Relaxed structures: R-3m Ba2NF(10-14) on R-3m RbSmSe2(10-14)

5 cells of Ba2NF(10-14) on 4 of RbSmSe2(10-14), with [3-2-1-1] along [20-2-1]; the film is strained by +4.3% and −3.7% in the plane and +0.1% along its normal. The learned potential PET-MAD placed the film on the substrate, for up to three pairs of terminations. DFT then relaxed up to 6 Å on each side of the interface, with the rest of the substrate held and the rest of the film rigid, and the same atoms of each slab alone.

The interface (80 Ba, 40 F, 40 N, 24 Rb, 48 Se and 24 Sm atoms), relaxed in r2SCAN+rVV10:
256
Lattice="0 9.3315 0 -17.1559 0 0 0 0 53.76" pbc="T T F"
Se -12.866 2.338 7.412
Se -8.577 2.338 7.412
Se -4.288 2.338 7.412
Se 0.001 2.338 7.412
Rb -15.007 8.867 7.437
Rb -10.718 8.867 7.437
Rb -6.429 8.867 7.437
Rb -2.14 8.867 7.437
Sm -15.013 4.131 7.88
Sm -10.724 4.131 7.88
Sm -6.435 4.131 7.88
Sm -2.146 4.131 7.88
Se -12.868 6.13 7.855
Se -8.579 6.13 7.855
Se -4.29 6.13 7.855
Se -0.001 6.13 7.855
Se -15.012 4.208 10.625
Se -10.723 4.208 10.625
Se -6.434 4.208 10.625
Se -2.146 4.208 10.625
Rb -12.868 1.467 10.699
Rb -8.579 1.467 10.699
Rb -4.29 1.467 10.699
Rb -0.001 1.467 10.699
Sm -12.868 6.205 10.725
Sm -8.579 6.205 10.725
Sm -4.291 6.205 10.725
Sm -0.002 6.205 10.725
Se -15.014 8.131 10.937
Se -10.725 8.131 10.937
Se -6.436 8.131 10.937
Se -2.147 8.131 10.937
Se -12.867 6.077 13.619
Se -8.578 6.077 13.619
Se -4.289 6.077 13.619
Se 0 6.077 13.619
Rb -15.011 3.417 13.824
Rb -10.723 3.417 13.824
Rb -6.434 3.417 13.824
Rb -2.144 3.417 13.824
Sm -15.011 8.083 13.824
Sm -10.723 8.083 13.824
Sm -6.434 8.083 13.824
Sm -2.144 8.083 13.824
Se -12.867 0.758 14.028
Se -8.578 0.758 14.028
Se -4.289 0.758 14.028
Se 0 0.758 14.028
Se -15.011 8.048 16.767
Se -10.723 8.048 16.767
Se -6.434 8.048 16.767
Se -2.144 8.048 16.767
Sm -12.867 0.723 16.972
Sm -8.578 0.723 16.972
Sm -4.289 0.723 16.972
Sm 0 0.723 16.972
Rb -12.867 5.389 16.972
Rb -8.578 5.389 16.972
Rb -4.289 5.389 16.972
Rb 0 5.389 16.972
Se -15.011 2.729 17.176
Se -10.723 2.729 17.176
Se -6.434 2.729 17.176
Se -2.144 2.729 17.176
Se -17.136 0.659 19.88
Se -12.879 0.666 19.914
Se -8.592 0.663 19.908
Se -4.277 0.659 19.873
Sm -6.463 2.623 20.048
Rb -6.477 7.329 20.036
Sm -15.004 2.748 20.145
Sm -2.05 2.668 20.084
Sm -10.792 2.688 20.171
Se -8.574 4.628 20.248
Se -4.268 4.685 20.152
Rb -14.995 7.27 20.161
Rb -10.751 7.299 20.156
Rb -2.08 7.323 20.157
Se -12.871 4.66 20.347
Se -0.018 4.648 20.38
Sm -4.287 4.726 22.887
Rb -4.336 0.025 23.043
Se -6.324 2.67 22.984
Rb -17.114 9.194 23.013
Se -15.015 2.537 23.101
Se -2.255 2.576 23.054
Sm -8.569 4.606 23.139
Rb -12.808 0.039 23.179
Se -10.679 2.619 23.217
Rb -8.418 9.305 23.155
Se -6.365 6.601 23.38
Se -10.598 6.595 23.55
Sm -12.995 4.76 23.61
Se -15.132 6.717 23.586
Sm -0.065 4.412 23.716
Se -2.27 6.582 23.863
F -8.327 4.177 25.422
N -13.153 4.719 25.813
N -0.165 3.922 25.888
Ba -1.292 1.223 26.013
Ba -14.733 2.708 26.294
Ba -7.848 6.763 26.337
Ba -6.241 2.303 26.356
Ba -12.943 7.613 26.409
Ba -4.471 8.354 26.413
Ba -9.812 0.419 26.547
F -12.583 0.935 26.536
Ba -2.997 4.315 26.485
Ba -10.793 4.652 26.523
Ba -16.811 6.619 26.468
F -15.996 0.035 26.61
N -3.678 1.661 26.694
N -7.052 9.204 26.668
F -5.253 5.779 26.822
N -10.473 7.27 26.965
F -1.775 8.105 26.997
Ba -0.235 3.704 29.05
F -14.782 2.62 29.114
N -16.474 6.265 29.135
N -9.739 0.835 29.244
Ba -3.652 1.71 29.232
F -11.339 4.46 29.249
N -2.699 4.487 29.153
F -7.868 6.324 29.196
F -4.475 8.267 29.171
Ba -7.116 9.282 29.231
Ba -12.301 1.323 29.272
Ba -13.946 5.479 29.282
Ba -15.685 8.906 29.281
F -0.942 1.035 29.365
N -6.257 2.58 29.395
Ba -8.801 3.302 29.419
Ba -5.424 5.093 29.36
Ba -2 7.034 29.399
Ba -10.486 7.357 29.406
N -13.177 7.922 29.35
Ba -9.737 0.752 32.052
N -12.252 1.563 32.115
F -3.675 1.568 32.111
Ba -6.306 2.619 32.052
N -8.821 3.429 32.115
F -0.243 3.434 32.111
Ba -2.875 4.485 32.052
F -13.968 5.301 32.111
N -5.39 5.296 32.115
Ba -16.599 6.351 32.052
F -10.537 7.167 32.111
N -1.959 7.162 32.115
Ba -13.168 8.217 32.052
N -15.683 9.028 32.115
F -7.106 9.033 32.111
Ba -1.054 0.482 32.166
Ba -14.778 2.348 32.166
Ba -11.347 4.215 32.166
Ba -7.916 6.081 32.166
Ba -4.485 7.947 32.166
F -9.666 0.606 34.936
N -1.088 0.601 34.941
Ba -12.297 1.657 34.877
N -14.812 2.468 34.941
F -6.235 2.473 34.936
Ba -8.866 3.523 34.877
N -11.381 4.334 34.941
F -2.804 4.339 34.936
Ba -5.435 5.389 34.877
F -16.528 6.205 34.936
N -7.95 6.2 34.941
Ba -2.004 7.256 34.877
F -13.097 8.072 34.936
N -4.519 8.066 34.941
Ba -15.728 9.122 34.877
Ba -3.614 1.386 34.991
Ba -0.183 3.253 34.991
Ba -13.907 5.119 34.991
Ba -10.476 6.985 34.991
Ba -7.045 8.852 34.991
Ba -1.133 0.695 37.703
Ba -14.857 2.561 37.703
Ba -11.426 4.428 37.703
Ba -7.995 6.294 37.703
Ba -4.564 8.16 37.703
Ba -9.605 0.425 37.816
F -12.226 1.511 37.761
N -3.648 1.506 37.766
Ba -6.174 2.291 37.816
F -8.795 3.377 37.761
N -0.217 3.372 37.766
Ba -2.743 4.157 37.816
N -13.941 5.238 37.766
F -5.364 5.244 37.761
Ba -16.468 6.023 37.816
N -10.51 7.105 37.766
F -1.933 7.11 37.761
Ba -13.036 7.89 37.816
F -15.658 8.976 37.761
N -7.079 8.971 37.766
Ba -3.693 1.599 40.528
Ba -0.262 3.466 40.528
Ba -13.986 5.332 40.528
Ba -10.555 7.198 40.528
Ba -7.124 9.065 40.528
N -9.639 0.544 40.591
F -1.062 0.549 40.587
Ba -12.165 1.329 40.642
F -14.787 2.415 40.587
N -6.208 2.41 40.591
Ba -8.734 3.195 40.642
F -11.355 4.282 40.587
N -2.777 4.277 40.591
Ba -5.303 5.062 40.642
N -16.502 6.143 40.591
F -7.924 6.148 40.587
Ba -1.872 6.928 40.642
N -13.07 8.009 40.591
F -4.493 8.014 40.587
Ba -15.597 8.794 40.642
Ba -9.626 0.639 43.37
Ba -6.195 2.505 43.37
Ba -2.764 4.372 43.37
Ba -16.489 6.238 43.37
Ba -13.058 8.104 43.37
Ba -1.091 0.26 43.481
N -12.216 1.341 43.486
Ba -14.816 2.127 43.481
N -8.785 3.208 43.486
Ba -11.385 3.993 43.481
N -5.354 5.074 43.486
Ba -7.954 5.859 43.481
N -1.923 6.94 43.486
Ba -4.522 7.725 43.481
N -15.647 8.807 43.486
F -3.658 1.368 43.561
F -0.227 3.234 43.561
F -13.951 5.1 43.561
F -10.52 6.967 43.561
F -7.089 8.833 43.561
N -0.986 0.58 46.021
N -14.711 2.446 46.021
N -11.28 4.312 46.021
N -7.848 6.179 46.021
N -4.417 8.045 46.021
F -9.454 0.588 46.197
Ba -12.25 1.472 46.162
F -6.023 2.455 46.197
Ba -8.819 3.338 46.162
F -2.592 4.321 46.197
Ba -5.388 5.204 46.162
F -16.317 6.187 46.197
Ba -1.956 7.071 46.162
F -12.885 8.053 46.197
Ba -15.681 8.937 46.162
Ba -3.596 1.048 46.38
Ba -0.165 2.914 46.38
Ba -13.889 4.78 46.38
Ba -10.458 6.647 46.38
Ba -7.027 8.513 46.38

The strained slab of R-3m Ba2NF(10-14) alone (80 Ba, 40 F and 40 N atoms), relaxed in r2SCAN+rVV10:
160
Lattice="0 9.3315 0 -17.1559 0 0 0 0 33.6" pbc="T T F"
Ba -1.035 0.986 6.825
Ba -14.76 2.853 6.825
Ba -11.328 4.72 6.825
Ba -7.897 6.586 6.825
Ba -4.466 8.452 6.825
Ba -9.608 0.499 7.005
F -12.37 1.403 7.017
Ba -6.176 2.365 7.005
F -8.938 3.27 7.017
Ba -2.745 4.231 7.005
F -5.506 5.137 7.017
Ba -16.47 6.097 7.005
F -2.076 7.003 7.017
Ba -13.039 7.964 7.005
F -15.801 8.868 7.017
N -3.629 1.484 7.173
N -0.197 3.35 7.173
N -13.923 5.217 7.173
N -10.492 7.083 7.173
N -7.06 8.95 7.173
F -1.004 0.693 9.567
F -14.729 2.561 9.567
F -11.297 4.429 9.567
F -7.866 6.294 9.566
F -4.435 8.16 9.567
N -9.63 0.67 9.676
Ba -3.616 1.708 9.723
N -6.199 2.536 9.676
Ba -0.185 3.574 9.723
N -2.768 4.402 9.675
Ba -13.91 5.44 9.723
N -16.492 6.269 9.676
Ba -10.479 7.307 9.723
N -13.061 8.135 9.676
Ba -7.048 9.174 9.723
Ba -12.218 1.377 9.761
Ba -8.787 3.244 9.761
Ba -5.355 5.11 9.761
Ba -1.924 6.976 9.761
Ba -15.649 8.842 9.761
Ba -9.688 0.705 12.504
Ba -6.256 2.571 12.504
Ba -2.825 4.437 12.504
Ba -16.55 6.304 12.504
Ba -13.119 8.17 12.504
Ba -1.004 0.434 12.618
N -12.203 1.516 12.568
F -3.625 1.521 12.563
Ba -14.729 2.301 12.618
N -8.771 3.382 12.568
F -0.194 3.387 12.563
Ba -11.298 4.167 12.618
N -5.34 5.248 12.568
F -13.919 5.253 12.563
Ba -7.867 6.033 12.618
F -10.488 7.12 12.563
N -1.909 7.114 12.568
Ba -4.435 7.9 12.618
N -15.634 8.981 12.568
F -7.056 8.986 12.563
Ba -12.248 1.609 15.33
Ba -8.817 3.475 15.33
Ba -5.385 5.342 15.33
Ba -1.954 7.208 15.33
Ba -15.679 9.074 15.33
F -9.617 0.559 15.389
N -1.038 0.554 15.393
Ba -3.564 1.339 15.444
N -14.763 2.42 15.393
F -6.185 2.425 15.389
Ba -0.133 3.205 15.444
N -11.332 4.286 15.393
F -2.754 4.291 15.389
Ba -13.858 5.071 15.444
F -16.479 6.158 15.389
N -7.901 6.153 15.393
Ba -10.427 6.938 15.444
F -13.048 8.024 15.389
N -4.469 8.019 15.393
Ba -6.996 8.804 15.444
Ba -1.083 0.647 18.155
F -12.177 1.463 18.214
N -3.598 1.458 18.218
Ba -14.808 2.514 18.155
F -8.746 3.33 18.214
N -0.167 3.325 18.218
Ba -11.377 4.38 18.155
N -13.892 5.191 18.218
F -5.314 5.196 18.214
Ba -7.946 6.246 18.155
N -10.461 7.057 18.218
F -1.883 7.062 18.214
Ba -4.514 8.113 18.155
F -15.608 8.929 18.214
N -7.03 8.923 18.218
Ba -9.556 0.377 18.269
Ba -6.125 2.243 18.269
Ba -2.693 4.11 18.269
Ba -16.418 5.976 18.269
Ba -12.987 7.842 18.269
N -9.59 0.497 21.044
F -1.012 0.502 21.039
Ba -3.643 1.552 20.98
F -14.737 2.368 21.039
N -6.159 2.363 21.044
Ba -0.212 3.418 20.98
F -11.306 4.234 21.039
N -2.728 4.229 21.044
Ba -13.937 5.284 20.98
N -16.452 6.096 21.044
F -7.875 6.1 21.039
Ba -10.506 7.151 20.98
N -13.021 7.962 21.044
F -4.443 7.967 21.039
Ba -7.075 9.017 20.98
Ba -12.116 1.282 21.094
Ba -8.685 3.148 21.094
Ba -5.254 5.014 21.094
Ba -1.822 6.88 21.094
Ba -15.547 8.747 21.094
Ba -9.577 0.591 23.823
Ba -6.146 2.458 23.823
Ba -2.715 4.324 23.823
Ba -16.439 6.19 23.823
Ba -13.008 8.057 23.823
Ba -1.042 0.213 23.933
N -12.167 1.294 23.939
Ba -14.767 2.079 23.933
N -8.736 3.16 23.939
Ba -11.335 3.945 23.933
N -5.304 5.027 23.939
Ba -7.904 5.812 23.933
N -1.873 6.893 23.939
Ba -4.473 7.678 23.933
N -15.598 8.759 23.939
F -3.608 1.32 24.013
F -0.177 3.187 24.013
F -13.902 5.053 24.013
F -10.471 6.919 24.013
F -7.039 8.786 24.013
N -0.936 0.532 26.474
N -14.661 2.399 26.474
N -11.23 4.265 26.474
N -7.799 6.131 26.474
N -4.368 7.998 26.474
F -9.405 0.541 26.649
Ba -12.2 1.424 26.615
F -5.973 2.407 26.649
Ba -8.769 3.29 26.615
F -2.542 4.273 26.649
Ba -5.338 5.157 26.615
F -16.267 6.14 26.649
Ba -1.907 7.023 26.615
F -12.836 8.006 26.649
Ba -15.632 8.889 26.615
Ba -3.546 1 26.833
Ba -0.115 2.867 26.833
Ba -13.84 4.733 26.833
Ba -10.409 6.599 26.833
Ba -6.978 8.466 26.833
